Relaxed structures from a DFT study of interstitial C at the coincidence interface of Al-terminated θ-CuAl2(001) with TiN(001)

They can include metastable forms and reference structures, such as a clean host or a free molecule. Learned potentials proposed many of the starting structures, and made any amorphous part.

A periodic cell (Al48CCu24N32Ti32), relaxed in r2SCAN with the first 28 atoms held:
137
Lattice="6.0007 6.0007 0 -6.0007 6.0007 0 0 0 23.5933" pbc="T T T"
N 0.002 0.001 19.098
Ti 1.493 1.511 19.114
N -2.999 3.001 19.098
N 0.002 3.002 19.076
N 3.002 3.002 19.098
Ti -4.49 4.511 19.114
Ti -1.49 4.492 19.114
Ti 1.511 4.511 19.114
N -2.999 6.002 19.076
N 0.002 6.002 19.098
N 3.002 6.002 19.076
Ti -1.508 7.493 19.114
Ti 1.493 7.511 19.114
Ti 4.493 7.493 19.114
N 0.002 9.002 19.076
Ti -1.49 10.494 19.114
Cu 0.002 0.001 21.013
Cu -2.999 3.001 21.013
Cu 3.002 3.002 21.013
Cu 0.002 6.002 21.013
Al 0.997 2.007 22.212
Al -0.994 3.996 22.212
Al -3.994 5.007 22.212
Al 2.007 5.007 22.212
Al -2.004 6.997 22.212
Al 3.997 6.997 22.212
Al 0.997 8.007 22.212
Al -0.994 9.998 22.212
Al -0.949 2.035 1.036
Al 0.963 3.95 1.034
Al -2.034 5.034 1.032
Al 3.971 5.029 1.039
Al -3.954 6.959 1.041
Al 2.048 6.957 1.022
Al -0.95 8.041 1.028
Al 0.959 9.953 1.03
Cu -2.99 2.991 2.246
Cu 0.012 5.991 2.245
Cu -5.989 5.994 2.267
Cu -2.993 8.991 2.268
Al -0.945 3.949 3.425
Al -3.958 5.017 3.445
Al 2.051 5.019 3.441
Al -2.017 6.96 3.44
Al 3.982 6.952 3.441
Al 0.965 8.034 3.425
Al -0.942 9.946 3.447
Al 0.983 2.014 3.473
Cu 0.017 5.99 4.651
Cu -2.968 8.988 4.694
Cu 3.011 8.984 4.651
Cu 0.01 11.969 4.692
Al -2.021 5.021 5.829
Al 2.079 6.924 5.801
Al -0.945 2.007 5.867
Al 0.992 3.943 5.865
Al 3.996 5.004 5.912
Al -3.946 6.945 5.873
Al -0.921 8.034 5.868
Al 0.964 9.926 5.867
Cu 0.025 5.999 7.069
Cu -2.925 9.004 7.134
Cu 3.002 8.975 7.07
Cu -0.004 11.928 7.135
Al -0.907 3.906 8.126
Al -3.897 5.074 8.143
Al -2.074 6.897 8.146
Al 0.979 2.02 8.174
Al 2.063 5.058 8.211
Al 3.937 6.935 8.21
Al 1.043 7.957 8.219
Al -0.858 9.862 8.511
Cu -2.886 3.033 9.528
Cu -0.037 5.881 9.528
Cu -0.03 0.06 9.604
Cu 2.94 3.02 9.604
C 0.295 8.715 10.085
Al 4.072 4.922 10.689
Al 1.707 7.29 10.734
Al -1.399 7.598 10.687
Al 1.405 10.407 10.688
Al -1.388 1.666 10.805
Al 1.33 4.378 10.802
Al -1.606 4.602 10.78
Al -4.469 7.464 10.796
N 4.488 4.511 12.642
N 1.497 1.499 12.744
N -1.512 4.509 12.739
N -1.487 7.518 12.656
N 1.496 7.502 12.691
N 1.48 10.486 12.657
N -1.504 1.517 12.761
N 1.481 4.501 12.76
Ti -3.008 6.005 12.848
Ti -2.972 9.013 12.817
Ti 0.006 8.995 12.83
Ti -0.015 11.97 12.819
Ti -3.015 3.015 12.854
Ti -0.009 3.008 12.868
Ti -0.016 6.011 12.852
Ti 2.978 6.019 12.878
Ti -4.506 4.512 14.847
Ti 4.484 4.514 14.839
Ti -1.513 7.506 14.846
Ti -1.492 1.508 14.878
Ti 1.494 1.506 14.863
N -0.004 3.003 14.907
N 2.997 3.003 14.883
Ti -1.503 4.502 14.868
Ti 1.492 4.489 14.877
N -3.005 6.005 14.883
N -0.003 6.006 14.897
N 2.998 6.001 14.913
N 5.997 6.003 14.883
Ti 1.507 7.492 14.857
N -0.006 9.005 14.856
N 2.995 9.003 14.898
N 1.498 1.503 17.033
Ti 0.001 3.002 17.003
N -4.501 4.504 17.027
N -1.5 4.502 17.035
N 1.502 4.504 17.037
Ti -3.001 6.002 16.992
Ti -0.004 6.013 17.004
Ti 2.999 6.001 16.999
N -1.502 7.502 17.026
N 1.496 7.505 17.03
N 4.498 7.5 17.037
Ti -2.988 9.001 17.002
Ti 0.002 9.002 16.983
Ti 2.99 9.005 17.003
N -1.498 10.5 17.026
Ti 0 11.991 17
Cu -2.995 3 23.43
Cu 3 3 23.439
Cu -5.997 6.001 23.439
Cu 0.004 5.996 23.431

A periodic cell (Al48CCu24N32Ti32), relaxed in r2SCAN with the first 28 atoms held:
137
Lattice="6.0007 6.0007 0 -6.0007 6.0007 0 0 0 23.5933" pbc="T T T"
N 0.002 0.001 19.098
Ti 1.493 1.511 19.114
N -2.999 3.001 19.098
N 0.002 3.002 19.076
N 3.002 3.002 19.098
Ti -4.49 4.511 19.114
Ti -1.49 4.492 19.114
Ti 1.511 4.511 19.114
N -2.999 6.002 19.076
N 0.002 6.002 19.098
N 3.002 6.002 19.076
Ti -1.508 7.493 19.114
Ti 1.493 7.511 19.114
Ti 4.493 7.493 19.114
N 0.002 9.002 19.076
Ti -1.49 10.494 19.114
Cu 0.002 0.001 21.013
Cu -2.999 3.001 21.013
Cu 3.002 3.002 21.013
Cu 0.002 6.002 21.013
Al 0.997 2.007 22.212
Al -0.994 3.996 22.212
Al -3.994 5.007 22.212
Al 2.007 5.007 22.212
Al -2.004 6.997 22.212
Al 3.997 6.997 22.212
Al 0.997 8.007 22.212
Al -0.994 9.998 22.212
Al -0.949 2.046 1.04
Al 0.967 3.97 1.035
Al -2.037 5.047 1.026
Al 3.965 5.053 1.034
Al -3.952 6.966 1.03
Al 2.051 6.971 1.032
Al -0.95 8.048 1.027
Al 0.972 9.974 1.04
Cu 3.014 3.013 2.246
Cu 0.012 6.014 2.247
Cu 0.008 0.013 2.269
Cu -2.986 3.007 2.267
Al 0.987 2.043 3.441
Al -0.957 3.989 3.441
Al -3.938 5.064 3.445
Al 2.059 5.058 3.425
Al -2.035 6.97 3.424
Al 0.98 8.053 3.442
Al -0.95 9.987 3.446
Al 3.982 6.984 3.47
Cu -2.988 3.037 4.69
Cu 3.016 3.016 4.651
Cu -5.966 6.019 4.695
Cu 0.014 6.021 4.651
Al 0.978 3.981 5.831
Al -0.922 8.084 5.796
Al -0.943 2.062 5.874
Al -2.031 5.08 5.863
Al 3.996 5.061 5.865
Al -3.918 6.972 5.868
Al 2.06 6.998 5.865
Al 0.994 9.999 5.903
Cu -3.003 3.081 7.133
Cu -5.92 5.999 7.135
Cu 0.005 6.03 7.069
Cu -2.972 9.009 7.07
Al 0.932 2.104 8.147
Al -0.891 3.93 8.136
Al 2.096 5.099 8.127
Al 3.981 6.983 8.172
Al -1.954 7.053 8.216
Al 0.94 8.067 8.211
Al -0.937 9.948 8.214
Al -3.856 5.145 8.52
Cu 2.961 3.121 9.53
Cu 0.113 5.969 9.528
Cu 5.94 5.978 9.605
Cu 2.969 8.941 9.604
C -2.699 6.286 10.077
Al -1.592 4.591 10.687
Al -4.397 7.402 10.685
Al -1.295 7.713 10.735
Al 1.068 10.075 10.687
Al -1.458 1.548 10.795
Al 1.403 4.41 10.783
Al 4.325 4.626 10.804
Al 1.611 7.335 10.805
N 1.488 10.49 12.642
N -1.502 1.502 12.742
N -1.52 4.515 12.657
N 1.487 4.491 12.739
N -4.486 7.484 12.654
N -1.504 7.499 12.69
Ti -3.02 3.031 12.818
Ti -0.011 2.995 12.848
N 4.48 4.501 12.761
Ti -5.971 5.983 12.816
Ti -2.996 6.001 12.833
N 1.497 7.484 12.762
Ti 2.987 2.986 12.853
Ti -0.017 5.99 12.855
Ti 2.994 5.999 12.87
Ti -0.02 8.984 12.881
Ti 1.485 1.498 14.846
Ti -1.502 4.487 14.848
Ti 1.484 10.488 14.839
N -0.005 2.995 14.884
Ti 1.495 4.497 14.869
Ti 4.489 4.515 14.877
N -3.007 5.996 14.856
N -0.005 6 14.899
N 2.996 5.998 14.907
N 5.998 5.998 14.882
Ti -1.495 7.508 14.857
Ti 1.511 7.49 14.879
Ti 4.497 7.498 14.862
N -3.003 8.997 14.898
N -0.003 9 14.915
N 2.996 9 14.884
N 1.498 1.5 17.026
Ti -3.004 3.012 17.003
Ti -0.002 2.998 16.992
N -4.498 4.504 17.026
N -1.501 4.499 17.026
N 1.5 4.501 17.035
Ti -5.989 5.998 17.003
Ti -2.999 6.001 16.983
Ti -0.011 5.999 17.003
Ti 3.001 6.001 17.002
N -1.504 7.497 17.031
N 1.497 7.504 17.038
N 4.5 7.5 17.032
Ti -3.002 8.989 17.002
Ti 0 9.001 16.999
N -1.499 10.5 17.038
Cu 0.001 0.006 23.44
Cu -2.996 3.004 23.439
Cu 3.003 3.008 23.431
Cu 0.006 6.005 23.43

A slab (Al48CCu24N32Ti32), relaxed in r2SCAN with the first 28 atoms held:
137
Lattice="6.0007 6.0007 0 -6.0007 6.0007 0 0 0 34.26" pbc="T T F"
N 0.001 3.001 12.831
N -2.999 6.002 12.831
N 3.002 6.001 12.831
N 0.001 9.002 12.831
N 0.001 0.001 12.852
Ti 1.492 1.51 12.868
N -2.999 3.001 12.852
N 3.002 3.001 12.852
Ti -4.491 4.51 12.868
Ti -1.49 4.492 12.868
Ti 1.51 4.51 12.868
N 0.001 6.001 12.852
Ti -1.508 7.493 12.868
Ti 1.492 7.511 12.868
Ti 4.493 7.492 12.868
Ti -1.49 10.493 12.868
Cu 0.001 0.001 14.768
Cu -2.999 3.001 14.768
Cu 3.002 3.001 14.768
Cu 0.001 6.001 14.768
Al 0.996 2.006 15.966
Al -0.994 3.996 15.966
Al -3.994 5.006 15.966
Al 2.007 5.006 15.966
Al -2.004 6.997 15.966
Al 3.997 6.996 15.966
Al 0.996 8.007 15.966
Al -0.994 9.997 15.966
N -1.499 1.501 6.492
N 1.501 1.501 6.493
N -4.499 4.501 6.492
N -1.499 4.501 6.493
N 1.502 4.501 6.491
N -1.499 7.501 6.491
N 1.501 7.501 6.493
N -1.498 10.502 6.493
Ti 0.001 0 6.654
Ti -2.999 3.001 6.655
Ti 0.001 3.001 6.653
Ti 3.002 3.001 6.655
Ti -2.999 6.001 6.653
Ti 0.001 6.001 6.655
Ti 3.001 6.001 6.653
Ti 0.001 9.001 6.653
N 0.001 0 8.642
N -2.999 3.001 8.643
N 0.001 3.001 8.63
N 3.002 3.001 8.642
N -2.999 6.001 8.63
N 0.001 6.001 8.643
N 3.002 6.001 8.63
N 0.001 9.002 8.63
Ti -1.499 1.499 8.661
Ti 1.501 1.501 8.661
Ti -4.499 4.502 8.661
Ti -1.499 4.5 8.661
Ti 1.502 4.502 8.662
Ti -1.5 7.501 8.662
Ti 1.502 7.502 8.662
Ti -1.499 10.501 8.661
Ti 0.001 3.001 10.744
Ti -2.999 6.001 10.744
Ti 3.002 6.001 10.744
Ti 0.001 9.002 10.744
Ti 0.001 0.001 10.753
N 1.5 1.502 10.802
Ti -2.999 3.001 10.752
Ti 3.002 3.001 10.751
N -4.498 4.503 10.803
N -1.497 4.499 10.802
N 1.503 4.503 10.802
Ti 0.001 6.001 10.75
N -1.5 7.5 10.802
N 1.5 7.503 10.803
N 4.5 7.499 10.802
N -1.497 10.5 10.802
Cu 0.002 0.001 17.194
Cu -2.999 3.001 17.169
Cu 3.002 3.001 17.168
Cu 0.002 6.002 17.163
Al 0.958 3.954 18.349
Al -2.046 5.043 18.345
Al 2.049 6.961 18.346
Al -0.955 8.049 18.349
Al -0.953 2.049 18.362
Al 3.955 5.042 18.358
Al -3.952 6.961 18.358
Al 0.956 9.954 18.362
Cu 0.001 6.002 19.545
Cu 0.001 0.001 19.592
Cu -2.999 3.002 19.565
Cu 3.002 3.002 19.565
Al -0.969 3.962 20.727
Al 2.044 5.03 20.727
Al -2.041 6.974 20.727
Al 0.972 8.043 20.727
Al 0.966 2.047 20.765
Al -3.954 5.036 20.769
Al 3.957 6.969 20.77
Al -0.963 9.957 20.765
Cu 0.002 6.002 21.907
Cu 0.002 0.002 21.972
Cu -2.999 3.002 21.969
Cu 3.002 3.002 21.967
Al 0.964 3.927 23.124
Al -2.073 5.041 23.119
Al 2.076 6.964 23.119
Al -0.961 8.078 23.124
Al -0.961 2.034 23.181
Al 3.972 5.034 23.18
Al -3.969 6.971 23.18
Al 0.964 9.972 23.181
Cu 0.001 6.003 24.221
Cu 0.002 0.002 24.381
Cu -2.999 3.002 24.408
Cu 3.002 3.002 24.41
Al -0.918 3.902 25.465
Al 2.104 5.085 25.458
Al -2.101 6.92 25.458
Al 0.921 8.103 25.465
Al 1.023 1.977 25.584
Al -4.024 4.981 25.578
Al 4.027 7.025 25.578
Al -1.02 10.028 25.584
Cu 0.001 6.003 26.48
Cu -2.999 3.002 26.945
Cu 3.002 3.002 26.949
Cu 0.002 0.002 26.979
Al -0.69 2.271 27.746
Al 3.731 5.316 27.743
Al -3.728 6.69 27.743
Al 0.693 9.734 27.746
Al 1.031 4.288 28.046
Al -1.028 7.717 28.047
Al -1.709 4.969 28.056
Al 1.712 7.036 28.056
C 0.001 6.003 28.514

A slab (Al48CCu24N32Ti32), relaxed in r2SCAN with the first 28 atoms held:
137
Lattice="6.0007 6.0007 0 -6.0007 6.0007 0 0 0 34.26" pbc="T T F"
N 0.001 3.001 12.831
N -2.999 6.002 12.831
N 3.002 6.001 12.831
N 0.001 9.002 12.831
N 0.001 0.001 12.852
Ti 1.492 1.51 12.868
N -2.999 3.001 12.852
N 3.002 3.001 12.852
Ti -4.491 4.51 12.868
Ti -1.49 4.492 12.868
Ti 1.51 4.51 12.868
N 0.001 6.001 12.852
Ti -1.508 7.493 12.868
Ti 1.492 7.511 12.868
Ti 4.493 7.492 12.868
Ti -1.49 10.493 12.868
Cu 0.001 0.001 14.768
Cu -2.999 3.001 14.768
Cu 3.002 3.001 14.768
Cu 0.001 6.001 14.768
Al 0.996 2.006 15.966
Al -0.994 3.996 15.966
Al -3.994 5.006 15.966
Al 2.007 5.006 15.966
Al -2.004 6.997 15.966
Al 3.997 6.996 15.966
Al 0.996 8.007 15.966
Al -0.994 9.997 15.966
N -1.499 1.501 6.492
N 1.501 1.5 6.494
N -4.499 4.501 6.492
N -1.499 4.501 6.494
N 1.501 4.501 6.492
N 4.502 4.501 6.494
N -1.499 7.501 6.492
N 1.501 7.501 6.493
Ti 0.001 0 6.655
Ti -2.999 3.001 6.655
Ti 0.001 3.001 6.654
Ti 3.001 3.001 6.656
Ti -2.999 6.001 6.654
Ti 0.001 6.001 6.655
Ti 3.002 6.001 6.654
Ti 0.001 9.002 6.654
N 0.001 0.001 8.643
N -2.999 3.001 8.643
N 0.001 3.001 8.631
N 3.001 3.001 8.644
N -2.999 6.001 8.631
N 0.001 6.001 8.643
N 3.001 6.001 8.63
N 0.001 9.002 8.63
Ti -1.5 1.5 8.662
Ti 1.501 1.501 8.662
Ti -4.499 4.502 8.662
Ti -1.499 4.5 8.662
Ti 1.502 4.502 8.662
Ti 4.501 4.5 8.662
Ti -1.5 7.501 8.662
Ti 1.501 7.502 8.662
Ti 0.001 3.001 10.745
Ti -2.999 6.001 10.745
Ti 3.001 6.001 10.745
Ti 0.002 9.002 10.745
N 1.5 1.502 10.803
Ti -3 3.001 10.752
N -4.498 4.503 10.802
N -1.497 4.499 10.803
N 1.503 4.503 10.804
Ti -6 6 10.751
Ti 0.001 6.003 10.752
N -1.501 7.5 10.803
N 1.5 7.503 10.802
N 4.5 7.5 10.803
Ti -2.998 9.001 10.751
N -1.498 10.5 10.803
Cu -0.001 0 17.17
Cu -2.998 3.002 17.17
Cu 2.999 2.999 17.173
Cu -0.001 6.003 17.177
Al 0.953 9.954 18.349
Al -0.958 2.04 18.356
Al 0.958 3.963 18.361
Al -2.049 5.046 18.354
Al 3.947 5.043 18.352
Al -3.956 6.959 18.354
Al 2.044 6.958 18.352
Al -0.957 8.05 18.358
Cu 2.993 3 19.575
Cu -0.004 6.004 19.575
Cu 2.995 9.001 19.563
Cu -0.004 11.995 19.557
Al 0.95 2.039 20.731
Al -0.971 3.968 20.748
Al -3.961 5.036 20.738
Al 3.956 6.962 20.734
Al 0.954 8.048 20.744
Al -0.981 9.961 20.744
Al 2.037 5.042 20.754
Al -2.048 6.968 20.751
Cu -0.008 11.988 21.934
Cu 2.981 2.999 21.983
Cu -0.008 6.016 21.961
Cu 2.993 8.993 21.954
Al -0.954 2.048 23.121
Al 3.937 5.04 23.141
Al -3.947 6.942 23.12
Al 0.962 9.939 23.132
Al 0.942 3.978 23.154
Al -2.036 5.031 23.156
Al 2.034 6.964 23.161
Al -0.991 8.047 23.175
Cu 0.006 11.987 24.302
Cu -2.988 2.993 24.369
Cu 2.97 3.021 24.41
Cu -0.015 6.035 24.367
Al 0.95 2.024 25.44
Al -0.907 3.985 25.476
Al -3.917 5.068 25.48
Al 2.021 5.087 25.543
Al 3.982 6.98 25.535
Al 0.969 8.076 25.516
Al -0.95 9.949 25.478
Al -2.073 7.005 25.577
Cu -0.005 11.979 26.721
Cu -0.002 6.06 26.85
Cu 2.883 3.015 26.926
Cu -2.863 3.054 26.867
Al -0.596 2.275 27.605
Al 3.975 5.129 27.705
Al -2.15 5.239 27.739
Al -0.851 8.235 27.723
Al 2.095 7.076 27.792
Al 1.049 10.028 27.795
Al -4.133 6.904 28.058
Al 1.314 4.561 28.207
C 1.19 2.674 28.386

A slab (Al48CCu24N32Ti32), relaxed in r2SCAN with the first 28 atoms held:
137
Lattice="6.0007 6.0007 0 -6.0007 6.0007 0 0 0 34.26" pbc="T T F"
N 0.001 3.001 12.831
N -2.999 6.002 12.831
N 3.002 6.001 12.831
N 0.001 9.002 12.831
N 0.001 0.001 12.852
Ti 1.492 1.51 12.868
N -2.999 3.001 12.852
N 3.002 3.001 12.852
Ti -4.491 4.51 12.868
Ti -1.49 4.492 12.868
Ti 1.51 4.51 12.868
N 0.001 6.001 12.852
Ti -1.508 7.493 12.868
Ti 1.492 7.511 12.868
Ti 4.493 7.492 12.868
Ti -1.49 10.493 12.868
Cu 0.001 0.001 14.768
Cu -2.999 3.001 14.768
Cu 3.002 3.001 14.768
Cu 0.001 6.001 14.768
Al 0.996 2.006 15.966
Al -0.994 3.996 15.966
Al -3.994 5.006 15.966
Al 2.007 5.006 15.966
Al -2.004 6.997 15.966
Al 3.997 6.996 15.966
Al 0.996 8.007 15.966
Al -0.994 9.997 15.966
N -1.498 1.501 6.493
N -4.498 4.501 6.492
N -1.498 4.501 6.493
N 1.503 4.501 6.492
N -4.498 7.502 6.493
N -1.498 7.502 6.492
N 1.503 7.501 6.493
N -1.498 10.502 6.493
Ti -2.998 3.001 6.655
Ti 0.003 3.001 6.654
Ti -5.998 6.001 6.655
Ti -2.998 6.002 6.654
Ti 0.002 6.001 6.655
Ti 3.003 6.001 6.654
Ti -2.998 9.002 6.655
Ti 0.002 9.002 6.654
N -2.998 3.001 8.643
N 0.002 3.001 8.631
N -5.998 6.001 8.643
N -2.998 6.001 8.631
N 0.002 6.001 8.643
N 3.003 6.001 8.63
N -2.998 9.002 8.643
N 0.002 9.002 8.63
Ti -1.498 1.5 8.662
Ti 1.502 1.502 8.662
Ti -4.498 4.502 8.661
Ti -1.498 4.5 8.662
Ti 1.503 4.502 8.662
Ti -1.498 7.5 8.661
Ti 1.502 7.502 8.662
Ti -1.498 10.501 8.662
Ti 0.002 3.001 10.745
Ti -2.998 6.002 10.745
Ti 3.002 6.001 10.744
Ti 0.002 9.002 10.745
N -1.5 1.499 10.804
N 1.5 1.502 10.802
Ti -2.999 3.001 10.752
N -4.497 4.503 10.803
N -1.496 4.5 10.802
N 1.504 4.503 10.803
Ti -5.998 6.001 10.752
Ti 0.002 6.002 10.752
N -1.5 7.5 10.802
N 1.501 7.503 10.802
Ti -2.998 9.001 10.752
N -1.497 10.5 10.802
Cu -3 3.002 17.176
Cu 3.001 3.003 17.168
Cu -5.995 6.003 17.179
Cu 0.002 6.002 17.168
Al 0.956 3.96 18.349
Al 2.048 6.963 18.348
Al -0.949 8.052 18.339
Al -0.951 2.049 18.361
Al -2.046 5.048 18.351
Al 3.962 5.048 18.35
Al -3.954 6.961 18.354
Al 0.954 9.958 18.362
Cu 0.001 0.005 19.583
Cu -2.997 3.005 19.58
Cu 3.006 3.007 19.557
Cu 0.001 6.01 19.557
Al 0.961 2.052 20.744
Al -0.959 3.973 20.746
Al 2.055 5.063 20.724
Al -2.037 6.971 20.726
Al 0.969 8.055 20.744
Al -3.957 5.049 20.756
Al 3.968 6.976 20.767
Al -0.951 9.977 20.752
Cu 3.007 3.017 21.932
Cu 0.009 6.022 21.932
Cu 0.013 0.02 21.983
Cu -2.994 3.024 21.982
Al 0.96 3.974 23.105
Al -2.037 5.062 23.139
Al 3.971 5.072 23.146
Al -3.955 6.98 23.146
Al 2.061 6.984 23.148
Al -0.924 8.093 23.108
Al -0.947 2.068 23.171
Al 0.994 10.011 23.201
Cu -0.003 6.042 24.306
Cu -2.977 9.018 24.306
Cu 0.007 0.049 24.408
Cu -2.969 3.025 24.406
Al 0.994 2.124 25.509
Al -0.896 4.017 25.513
Al 2.018 5.04 25.454
Al -2.028 6.994 25.466
Al 3.955 6.977 25.526
Al 0.981 8.094 25.517
Al -0.925 10.005 25.52
Al -3.942 5.076 25.582
Cu 3.053 3.114 26.751
Cu 0.085 6.075 26.753
Cu 0.062 0.087 26.933
Cu -2.934 3.079 26.931
C 4.058 7.095 27.564
Al -0.544 2.46 27.829
Al -1.979 5.204 27.768
Al -3.824 7.057 27.776
Al -1.024 8.004 27.812
Al 0.832 9.855 27.783
Al 3.975 5.082 27.874
Al 2.043 7.007 27.883
Al 1.3 4.326 28.082

A slab (Al48CCu24N32Ti32), relaxed in r2SCAN with the first 28 atoms held:
137
Lattice="6.0007 6.0007 0 -6.0007 6.0007 0 0 0 34.26" pbc="T T F"
N 0.001 3.001 12.831
N -2.999 6.002 12.831
N 3.002 6.001 12.831
N 0.001 9.002 12.831
N 0.001 0.001 12.852
Ti 1.492 1.51 12.868
N -2.999 3.001 12.852
N 3.002 3.001 12.852
Ti -4.491 4.51 12.868
Ti -1.49 4.492 12.868
Ti 1.51 4.51 12.868
N 0.001 6.001 12.852
Ti -1.508 7.493 12.868
Ti 1.492 7.511 12.868
Ti 4.493 7.492 12.868
Ti -1.49 10.493 12.868
Cu 0.001 0.001 14.768
Cu -2.999 3.001 14.768
Cu 3.002 3.001 14.768
Cu 0.001 6.001 14.768
Al 0.996 2.006 15.966
Al -0.994 3.996 15.966
Al -3.994 5.006 15.966
Al 2.007 5.006 15.966
Al -2.004 6.997 15.966
Al 3.997 6.996 15.966
Al 0.996 8.007 15.966
Al -0.994 9.997 15.966
C -1.498 10.5 5.388
N -1.498 1.508 6.509
N 1.501 1.501 6.49
N -4.491 4.502 6.508
N -1.499 4.501 6.495
N 1.493 4.5 6.508
N -1.5 7.494 6.509
N 1.501 7.501 6.484
Ti 2.95 2.952 6.578
Ti -5.949 6.051 6.578
Ti 2.948 6.053 6.579
Ti 0.054 8.95 6.579
Ti -2.982 3.018 6.661
Ti -0.02 3.021 6.658
N 4.501 4.502 6.695
Ti -2.979 5.981 6.659
Ti -0.017 5.984 6.661
N 0.007 0.007 8.63
N -2.999 3.002 8.643
N 0 3.002 8.631
N 2.995 2.995 8.63
N -2.998 6 8.631
N 0 6.001 8.643
N 2.995 6.008 8.617
N 0.007 8.995 8.617
Ti -1.499 10.501 8.603
Ti 1.5 1.502 8.681
Ti -1.498 4.5 8.681
Ti 1.532 4.499 8.661
Ti -1.502 7.532 8.661
Ti 1.501 7.502 8.682
Ti 4.503 7.47 8.661
Ti 1.47 10.505 8.661
Ti -2.994 3.006 10.747
Ti -0.006 3.008 10.743
Ti -2.992 5.994 10.743
Ti -0.004 5.996 10.746
Ti 0.008 0.007 10.773
N 1.5 1.502 10.798
Ti 2.995 2.994 10.773
N -4.499 4.503 10.805
N -1.497 4.5 10.808
N 1.504 4.502 10.805
Ti 2.986 6.017 10.763
N -1.501 7.501 10.805
N 1.5 7.503 10.799
N 4.5 7.499 10.805
Ti 0.016 8.987 10.762
N -1.497 10.5 10.786
Cu 0.002 0.001 17.173
Cu -2.999 3.001 17.173
Cu 3.001 3.001 17.172
Cu 0.001 6.002 17.173
Al 3.956 5.046 18.35
Al -3.953 6.957 18.349
Al -0.952 2.046 18.353
Al 0.954 3.957 18.352
Al -2.044 5.045 18.353
Al 2.046 6.959 18.352
Al -0.952 8.047 18.352
Al 0.954 9.957 18.352
Cu 0.001 0.001 19.567
Cu -2.999 3.001 19.568
Cu 3.001 3.001 19.567
Cu 0.001 6.002 19.568
Al 0.962 2.04 20.737
Al -0.96 3.964 20.74
Al -3.96 5.04 20.737
Al 2.041 5.04 20.737
Al -2.039 6.964 20.737
Al 3.962 6.963 20.737
Al 0.962 8.041 20.738
Al -0.961 9.965 20.738
Cu 0.001 0.002 21.952
Cu -3 3.001 21.952
Cu 3.001 3.002 21.951
Cu 0.001 6.002 21.952
Al -0.961 2.042 23.143
Al 0.962 3.962 23.143
Al -2.038 5.041 23.143
Al 3.962 5.042 23.141
Al -3.96 6.963 23.141
Al 2.04 6.963 23.143
Al -0.96 8.042 23.143
Al 0.962 9.963 23.144
Cu 3.001 3.002 24.35
Cu 0.001 0.002 24.35
Cu -3 3.002 24.351
Cu 0.001 6.002 24.351
Al 0.948 2.053 25.509
Al -0.947 3.952 25.511
Al -3.946 5.054 25.509
Al 2.055 5.054 25.508
Al -2.053 6.951 25.508
Al 3.948 6.952 25.509
Al 0.949 8.053 25.511
Al -0.946 9.952 25.509
Cu 0.001 0.002 26.812
Cu -2.999 3.002 26.814
Cu 3.002 3.002 26.811
Cu 0.001 6.002 26.813
Al -0.917 2.083 27.745
Al 0.921 3.922 27.745
Al -2.08 5.084 27.748
Al 3.922 5.082 27.748
Al -3.921 6.924 27.748
Al 2.082 6.921 27.748
Al -0.919 8.083 27.745
Al 0.919 9.922 27.745
